Relaxed structures: Cmce Ga(111) on Pm-3m Ti3InN(110)

2 cells of Ga(111) on 2 of Ti3InN(110), with [1-10] along [001]; the film is strained by +0.1% and −4.9% in the plane and +2.0% along its normal. The learned potential PET-MAD placed the film on the substrate, for up to three pairs of terminations. DFT then relaxed up to 6 Å on each side of the interface, with the rest of the substrate held and the rest of the film rigid, and the same atoms of each slab alone.

The interface (Ga32In8N8Ti24), relaxed in r2SCAN+rVV10:
72
Lattice="4.1785 0 0 0 11.8187 0 0 0 35.84" pbc="T T F"
Ti 4.176 2.954 6.921
Ti 4.176 8.863 6.921
In 0 0.007 7.056
In 0 5.917 7.056
N 2.099 2.957 7.166
N 2.099 8.866 7.166
Ti 2.087 1.424 8.39
Ti 2.09 4.491 8.392
Ti 2.087 7.334 8.39
Ti 2.09 10.4 8.392
N 2.083 0.003 9.928
In 0.002 2.955 9.938
N 2.083 5.912 9.928
Ti 4.171 5.906 9.913
In 0.002 8.865 9.938
Ti 4.171 11.815 9.913
Ti 2.091 1.466 11.41
Ti 2.09 4.443 11.406
Ti 2.091 7.375 11.41
Ti 2.09 10.352 11.406
In 0.005 0.011 12.881
Ti 0.001 2.964 12.879
N 2.09 2.957 12.879
In 0.007 5.917 12.872
Ti 0.008 8.875 12.875
N 2.097 8.873 12.88
Ti 2.097 4.445 14.348
Ti 2.105 10.373 14.35
Ti 2.095 1.503 14.38
Ti 2.108 7.403 14.362
Ti 0.009 0.013 15.817
In 0.011 2.954 15.821
Ti 0.032 5.907 15.793
N 2.123 5.916 15.85
In 0.026 8.861 15.808
N 2.095 0.035 15.869
Ti 2.086 4.464 17.374
Ti 2.137 7.29 17.43
Ti 2.155 10.392 17.352
Ti 2.105 1.398 17.486
Ga 0.022 5.834 18.478
Ga 0.078 8.987 18.523
Ga 0.03 11.755 18.513
Ga 0.008 3.043 18.56
Ga 2.117 0.096 19.927
Ga 2.1 6.031 19.934
Ga 2.176 8.727 19.853
Ga 2.105 2.774 20.028
Ga 3.303 4.568 21.644
Ga 1.489 10.353 21.786
Ga 0.495 2.276 22.036
Ga 2.575 7.978 22.264
Ga 0.528 6.619 22.49
Ga 2.713 0.826 22.591
Ga 1.474 4.357 23.303
Ga 3.707 10.263 23.255
Ga 1.41 2.189 24.736
Ga 3.499 8.098 24.736
Ga 0.334 5.698 25.167
Ga 2.424 11.607 25.167
Ga 2.566 4.358 25.845
Ga 0.477 10.267 25.845
Ga 3.623 2.002 26.197
Ga 1.534 7.912 26.197
Ga 1.223 5.699 27.656
Ga 3.312 11.609 27.656
Ga 2.45 3.232 28.44
Ga 0.36 9.141 28.44
Ga 0.397 1.914 28.701
Ga 2.486 7.823 28.701
Ga 3.39 5.471 29.025
Ga 1.301 11.38 29.025

The strained slab of Cmce Ga(111) alone (Ga32), relaxed in r2SCAN+rVV10:
32
Lattice="4.1785 0 0 0 11.8187 0 0 0 24" pbc="T T F"
Ga 3.833 1.068 6.902
Ga 1.743 6.978 6.902
Ga 2.606 4.663 7.279
Ga 0.517 10.572 7.279
Ga 0.592 3.275 7.481
Ga 2.682 9.185 7.481
Ga 1.826 0.873 8.318
Ga 3.915 6.783 8.318
Ga 3.609 4.551 9.738
Ga 1.519 10.461 9.738
Ga 0.476 2.202 10.18
Ga 2.565 8.112 10.18
Ga 2.716 0.836 10.792
Ga 0.627 6.745 10.792
Ga 1.666 4.359 11.252
Ga 3.755 10.268 11.252
Ga 1.404 2.21 12.766
Ga 3.494 8.119 12.766
Ga 0.329 5.719 13.198
Ga 2.418 11.628 13.198
Ga 2.561 4.379 13.876
Ga 0.471 10.288 13.876
Ga 3.618 2.024 14.228
Ga 1.528 7.933 14.228
Ga 1.217 5.721 15.687
Ga 3.307 11.63 15.687
Ga 2.445 3.253 16.471
Ga 0.355 9.163 16.471
Ga 0.391 1.935 16.732
Ga 2.481 7.844 16.732
Ga 3.385 5.492 17.056
Ga 1.295 11.401 17.056

The interface (Ga32In8N8Ti24), relaxed in r2SCAN+rVV10:
72
Lattice="4.1785 0 0 0 11.8187 0 0 0 35.84" pbc="T T F"
Ti 2.086 1.405 6.561
Ti 2.086 7.315 6.561
In 4.177 2.868 7.684
N 2.086 5.819 7.689
Ti 4.176 5.785 7.724
In 4.177 8.777 7.684
N 2.086 11.729 7.689
Ti 4.176 11.694 7.724
Ti 2.087 4.335 9.048
Ti 2.087 10.244 9.048
Ti 2.09 1.423 9.237
Ti 2.09 7.332 9.237
Ti 4.174 2.927 10.635
N 2.086 2.97 10.639
In 4.178 5.87 10.643
Ti 4.174 8.836 10.635
N 2.086 8.879 10.639
In 4.178 11.78 10.643
Ti 2.089 1.477 12.097
Ti 2.089 4.432 12.097
Ti 2.089 7.387 12.097
Ti 2.089 10.341 12.097
In 0.001 2.895 13.611
Ti 0.004 5.864 13.564
N 2.094 5.879 13.574
In 4.177 8.805 13.589
Ti 0.009 11.786 13.571
N 2.096 11.817 13.591
Ti 2.091 4.316 14.986
Ti 2.095 10.253 14.985
Ti 2.094 1.357 15.188
Ti 2.085 7.187 15.184
N 2.087 2.922 16.514
In 4.173 5.726 16.501
N 2.067 8.802 16.461
In 4.168 11.63 16.482
Ti 4.158 8.662 16.597
Ti 0.002 2.738 16.727
Ti 2.087 4.383 17.986
Ti 2.055 10.084 18.03
Ga 2.096 7.135 18.251
Ga 0.343 0.601 18.961
Ga 4.171 8.718 19.232
Ga 4.123 3.083 19.322
Ga 0.057 5.808 19.701
Ga 2.466 0.079 20.133
Ga 2.015 3.903 20.645
Ga 2.073 9.368 20.714
Ga 3.864 7.66 21.711
Ga 1.64 1.703 21.945
Ga 0.762 5.352 22.458
Ga 2.732 11.183 22.622
Ga 0.685 9.775 23.009
Ga 3.009 3.932 23.054
Ga 1.942 7.47 23.434
Ga 3.953 1.535 23.544
Ga 1.637 5.271 25.033
Ga 3.726 11.18 25.033
Ga 2.651 2.871 25.464
Ga 0.562 8.78 25.464
Ga 0.704 1.53 26.142
Ga 2.793 7.44 26.142
Ga 3.85 5.085 26.494
Ga 1.761 10.994 26.494
Ga 3.539 2.872 27.953
Ga 1.45 8.782 27.953
Ga 0.588 0.405 28.736
Ga 2.677 6.314 28.736
Ga 0.624 4.996 28.998
Ga 2.713 10.905 28.998
Ga 1.528 2.644 29.322
Ga 3.617 8.553 29.322
